Relaxed structures from a DFT study of F2 adsorbed on Si0.5Ge0.5(100)-(2×1), with one H on each dimer atom

They can include metastable forms and reference structures, such as a clean host or a free molecule. Learned potentials proposed many of the starting structures, and made any amorphous part.

A slab (F2Ge28H24Si28), relaxed in r2SCAN+rVV10 with the first 32 atoms held:
82
Lattice="11.0667 0 0 0 11.0667 0 0 0 28" pbc="T T F"
H 3.598 0.842 5.015
H 9.121 0.841 5.006
H 4.704 1.916 5.021
H 10.257 1.954 5.036
H 0.807 3.582 5.037
H 6.372 3.599 5.017
H 1.93 4.685 5.029
H 7.483 4.721 5.046
H 9.133 6.326 5.044
H 3.584 6.371 5
H 4.724 7.489 5.036
H 10.237 7.505 5.044
H 0.831 9.102 5.049
H 6.342 9.119 5.042
H 1.928 10.234 5.017
H 7.467 10.225 5.018
Ge 2.767 0 5.959
Ge 8.3 0 5.959
Si 0 2.767 5.959
Ge 5.533 2.767 5.959
Ge 2.767 5.533 5.959
Si 8.3 5.533 5.959
Si 0 8.3 5.959
Si 5.533 8.3 5.959
Si 1.383 1.383 7.343
Ge 6.917 1.383 7.343
Si 4.15 4.15 7.343
Ge 9.683 4.15 7.343
Si 1.383 6.917 7.343
Si 6.917 6.917 7.343
Ge 4.15 9.683 7.343
Ge 9.683 9.683 7.343
Si 2.726 2.805 8.674
Si 0.054 5.509 8.704
Ge 5.551 5.527 8.72
Ge 2.733 8.286 8.742
Si 8.255 8.306 8.691
Si 5.55 11.046 8.714
Ge 0.005 0.026 8.758
Ge 8.325 2.762 8.787
Ge 4.118 1.382 9.985
Ge 9.665 6.897 9.982
Si 1.371 4.125 10.136
Si 6.955 4.19 10.102
Si 1.368 9.677 10.099
Si 9.718 1.4 10.181
Ge 4.161 6.919 10.175
Ge 6.904 9.669 10.174
Ge 5.538 2.78 11.363
Si 8.316 5.587 11.418
Ge 11.001 8.289 11.427
Si 2.764 11.051 11.357
Si 0.034 2.731 11.545
Ge 8.356 0.027 11.598
Ge 2.761 5.499 11.585
Si 5.507 8.29 11.608
Si 1.463 1.286 12.82
Ge 9.639 4.177 12.841
Si 4.083 9.771 12.828
Ge 6.834 1.437 12.919
Ge 4.228 4.074 12.945
Si 6.952 6.872 12.858
Ge 1.339 6.986 12.927
Si 9.749 9.658 12.922
Si 4.999 0.455 14.092
Ge 3.268 2.172 14.141
Si 6.061 5.08 14.118
Ge 2.272 8.893 14.135
Si 0.507 10.602 14.078
Ge 7.766 3.316 14.167
Si 0.072 5.431 14.186
Ge 8.168 8.425 14.22
H 7.119 9.458 14.664
F 1.109 4.385 14.821
H 5.343 0.052 15.486
H 5.717 5.476 15.514
F 10.421 6.064 15.463
H 8.742 7.807 15.489
H 0.173 11.015 15.473
H 2.873 2.479 15.588
H 8.181 2.973 15.606
H 2.671 8.546 15.577

A slab (F2Ge28H24Si28), relaxed in r2SCAN+rVV10 with the first 32 atoms held:
82
Lattice="11.0667 0 0 0 11.0667 0 0 0 28" pbc="T T F"
H 3.598 0.842 5.015
H 9.121 0.841 5.006
H 4.704 1.916 5.021
H 10.257 1.954 5.036
H 0.807 3.582 5.037
H 6.372 3.599 5.017
H 1.93 4.685 5.029
H 7.483 4.721 5.046
H 9.133 6.326 5.044
H 3.584 6.371 5
H 4.724 7.489 5.036
H 10.237 7.505 5.044
H 0.831 9.102 5.049
H 6.342 9.119 5.042
H 1.928 10.234 5.017
H 7.467 10.225 5.018
Ge 2.767 0 5.959
Ge 8.3 0 5.959
Si 0 2.767 5.959
Ge 5.533 2.767 5.959
Ge 2.767 5.533 5.959
Si 8.3 5.533 5.959
Si 0 8.3 5.959
Si 5.533 8.3 5.959
Si 1.383 1.383 7.343
Ge 6.917 1.383 7.343
Si 4.15 4.15 7.343
Ge 9.683 4.15 7.343
Si 1.383 6.917 7.343
Si 6.917 6.917 7.343
Ge 4.15 9.683 7.343
Ge 9.683 9.683 7.343
Ge 0.005 0.036 8.748
Si 2.737 2.792 8.673
Si 0.056 5.509 8.7
Ge 5.549 5.524 8.724
Ge 2.756 8.27 8.747
Si 8.253 8.305 8.686
Si 5.54 11.059 8.723
Ge 8.318 2.755 8.789
Ge 4.156 1.429 10.017
Ge 9.679 6.912 9.974
Si 1.389 4.131 10.122
Si 6.889 4.119 10.101
Si 1.4 9.706 10.057
Si 9.698 1.379 10.196
Ge 4.166 6.896 10.222
Ge 6.896 9.664 10.167
Si 8.263 5.575 11.325
Si 2.79 11.064 11.336
Ge 11.018 8.364 11.365
Si 0.088 2.701 11.524
Ge 5.349 2.961 11.497
Ge 8.297 0.029 11.626
Ge 2.753 5.459 11.632
Si 5.529 8.295 11.643
Ge 9.452 3.994 12.674
Si 1.489 1.27 12.823
Ge 6.724 1.468 12.845
Si 4.081 9.779 12.832
Si 6.981 6.819 12.853
Ge 1.345 7.05 12.866
Si 9.754 9.675 12.899
Ge 3.967 4.311 13.437
H 10.331 4.947 13.797
Si 4.992 0.444 14.112
Ge 8.722 7.892 14.116
Ge 2.267 8.909 14.127
Si 0.501 10.609 14.07
Ge 3.232 2.123 14.242
Ge 7.69 3.255 14.182
Si 6.101 5.104 14.222
Si 10.652 6.437 14.303
F 2.957 5.266 14.693
H 5.398 0.005 15.479
H 8.296 8.241 15.549
H 0.153 11.037 15.457
H 8.278 2.909 15.556
H 6.01 5.588 15.631
H 2.642 8.517 15.559
H 2.712 2.235 15.684
F 10.976 6.112 15.829

A slab (Ge28H24Si28), relaxed in r2SCAN+rVV10 with the first 32 atoms held:
80
Lattice="11.0667 0 0 0 11.0667 0 0 0 28" pbc="T T F"
H 3.598 0.842 5.015
H 9.121 0.841 5.006
H 4.704 1.916 5.021
H 10.257 1.954 5.036
H 0.807 3.582 5.037
H 6.372 3.599 5.017
H 1.93 4.685 5.029
H 7.483 4.721 5.046
H 9.133 6.326 5.044
H 3.584 6.371 5
H 4.724 7.489 5.036
H 10.237 7.505 5.044
H 0.831 9.102 5.049
H 6.342 9.119 5.042
H 1.928 10.234 5.017
H 7.467 10.225 5.018
Ge 2.767 0 5.959
Ge 8.3 0 5.959
Si 0 2.767 5.959
Ge 5.533 2.767 5.959
Ge 2.767 5.533 5.959
Si 8.3 5.533 5.959
Si 0 8.3 5.959
Si 5.533 8.3 5.959
Si 1.383 1.383 7.343
Ge 6.917 1.383 7.343
Si 4.15 4.15 7.343
Ge 9.683 4.15 7.343
Si 1.383 6.917 7.343
Si 6.917 6.917 7.343
Ge 4.15 9.683 7.343
Ge 9.683 9.683 7.343
Si 2.724 2.807 8.674
Si 0.053 5.509 8.704
Ge 5.539 5.532 8.724
Ge 2.748 8.281 8.742
Si 8.257 8.304 8.683
Si 5.548 11.048 8.713
Ge 11.066 0.041 8.762
Ge 8.33 2.747 8.787
Ge 4.117 1.383 9.984
Ge 9.662 6.901 9.977
Si 1.37 4.125 10.14
Si 6.945 4.172 10.077
Si 1.387 9.693 10.07
Si 9.721 1.408 10.22
Ge 4.152 6.913 10.212
Ge 6.905 9.664 10.163
Ge 5.537 2.775 11.361
Si 8.314 5.548 11.375
Ge 11.046 8.294 11.376
Si 2.768 11.054 11.356
Ge 8.33 0.011 11.613
Si 0.03 2.769 11.584
Ge 2.719 5.502 11.62
Si 5.52 8.31 11.622
Si 1.461 1.289 12.818
Si 6.95 6.813 12.819
Si 4.072 9.769 12.839
Ge 6.831 1.446 12.934
Ge 4.224 4.076 12.939
Ge 9.695 4.289 12.886
Si 9.808 9.653 12.883
Ge 1.224 6.926 12.961
Si 4.996 0.452 14.106
Ge 3.261 2.178 14.142
Ge 7.814 3.326 14.143
Si 6.07 5.051 14.117
Ge 8.56 8.03 14.1
Ge 2.259 8.835 14.108
Si 0.537 10.587 14.078
Si 10.883 5.683 14.491
H 9.676 6.87 14.677
H 5.349 0.04 15.496
H 5.728 5.487 15.503
H 8.084 8.457 15.498
H 0.167 10.995 15.465
H 2.834 2.52 15.577
H 8.181 2.979 15.597
H 2.665 8.533 15.561
